Relaxed structures: AlSb/In0.875Ga0.125As on InP0.75Sb0.25(001)

Each layer is strained to the substrate's lattice, and an alloy is one quasirandom cell.

Bulk In0.875Ga0.125As, strained in its (001) plane (16 As, 2 Ga and 14 In atoms), relaxed in r2SCAN+rVV10:
32
Lattice="8.5503 0 0 0 8.5503 0 0 0 12.033" pbc="T T T"
Ga 4.297 4.292 0.722
In 8.535 4.295 0.725
In 4.293 8.532 0.723
In 8.532 8.528 0.723
As 2.239 4.289 2.138
As 6.316 4.275 2.168
As 2.137 8.544 2.225
As 6.413 0.002 2.256
In 2.157 2.161 3.731
In 6.396 2.16 3.74
In 2.156 6.394 3.724
In 6.395 6.393 3.731
As 0 6.403 5.234
As 4.285 2.138 5.294
As 8.541 2.147 5.265
As 4.275 6.414 5.264
In 4.296 4.294 6.797
In 8.529 4.293 6.789
In 4.294 8.533 6.805
In 8.527 8.531 6.798
As 2.145 0.001 8.303
As 2.136 4.276 8.272
As 6.413 4.372 8.361
As 6.399 8.448 8.392
In 2.16 2.156 9.805
In 6.394 2.152 9.804
In 2.155 6.395 9.806
Ga 6.392 6.389 9.808
As 8.451 6.41 11.194
As 0.002 2.136 11.281
As 4.369 6.316 11.282
As 4.278 2.236 11.367

A superlattice of the two layers (24 Al, 24 As, 3 Ga, 21 In and 24 Sb atoms), relaxed in r2SCAN:
96
Lattice="8.5503 0 0 0 8.5503 0 0 0 36.8713" pbc="T T T"
Al 0.006 0.004 0.762
Al 4.271 0.005 0.804
Al 0.006 4.272 0.796
Al 4.271 4.272 0.816
Sb 6.424 0.004 2.345
Sb 2.127 0.002 2.355
Sb 2.133 4.275 2.372
Sb 6.419 4.273 2.362
Al 2.134 2.135 3.927
Al 6.418 2.135 3.922
Al 2.134 6.417 3.925
Al 6.417 6.417 3.917
Sb -0.001 2.137 5.496
Sb 4.277 2.136 5.49
Sb 4.278 6.416 5.487
Sb 8.549 6.415 5.494
Al 0 0.001 7.061
Al 4.277 0.001 7.059
Al 0 4.277 7.061
Al 4.277 4.277 7.058
Sb 2.138 0.001 8.626
Sb 6.414 0.001 8.627
Sb 2.137 4.276 8.629
Sb 6.414 4.276 8.63
Al 2.135 2.136 10.196
Al 6.416 2.136 10.197
Al 2.135 6.416 10.196
Al 6.416 6.416 10.196
Sb 0.001 2.129 11.773
Sb 4.276 2.135 11.757
Sb 0.001 6.423 11.772
Sb 4.276 6.417 11.757
Al 4.276 0 13.328
Al 0 4.276 13.325
Al 4.276 4.276 13.316
Al 0 0 13.364
Sb 2.16 0 14.92
Sb 6.391 -0.001 14.922
Sb 2.142 4.276 14.881
Sb 6.409 4.277 14.883
Al 2.163 2.156 16.47
Al 6.388 2.156 16.473
Al 2.163 6.395 16.473
Al 6.388 6.395 16.477
Sb 0.001 2.138 17.97
Sb 0.003 6.413 17.977
Sb 4.274 2.228 18.069
Sb 4.272 6.322 18.076
In 0.001 0.005 19.736
In 4.273 0.005 19.738
In 0.001 4.271 19.737
Ga 4.273 4.271 19.736
As 2.235 4.263 21.177
As 6.313 4.27 21.162
As 2.137 0.014 21.266
As 6.413 0.006 21.253
In 2.154 6.394 22.74
In 6.394 6.392 22.736
In 2.156 2.159 22.789
In 6.394 2.159 22.756
As 4.296 2.137 24.33
As 8.529 2.147 24.299
As 4.277 6.413 24.281
As 8.546 6.401 24.251
In 4.299 4.298 25.827
In 8.524 4.297 25.818
In 4.297 8.527 25.834
In 8.522 8.526 25.826
As 2.135 4.276 27.301
As 2.143 8.549 27.33
As 6.413 4.373 27.396
As 6.399 8.445 27.424
In 2.159 2.155 28.838
In 6.395 2.15 28.837
In 2.154 6.395 28.838
Ga 6.393 6.388 28.842
As 8.45 6.41 30.231
As 0.001 2.134 30.321
As 4.371 6.317 30.314
As 4.279 2.233 30.403
Ga 4.301 4.294 31.788
In 8.532 4.297 31.795
In 4.297 8.528 31.796
In 8.528 8.523 31.799
As 2.242 4.3 33.198
As 6.313 4.28 33.245
As 2.139 8.53 33.294
As 6.411 8.547 33.343
In 2.161 2.164 34.767
In 6.392 2.164 34.816
In 2.161 6.389 34.808
In 6.391 6.388 34.826
As 0.014 2.159 36.329
As 0.006 6.392 36.347
As 4.263 2.143 36.376
As 4.271 6.409 36.395
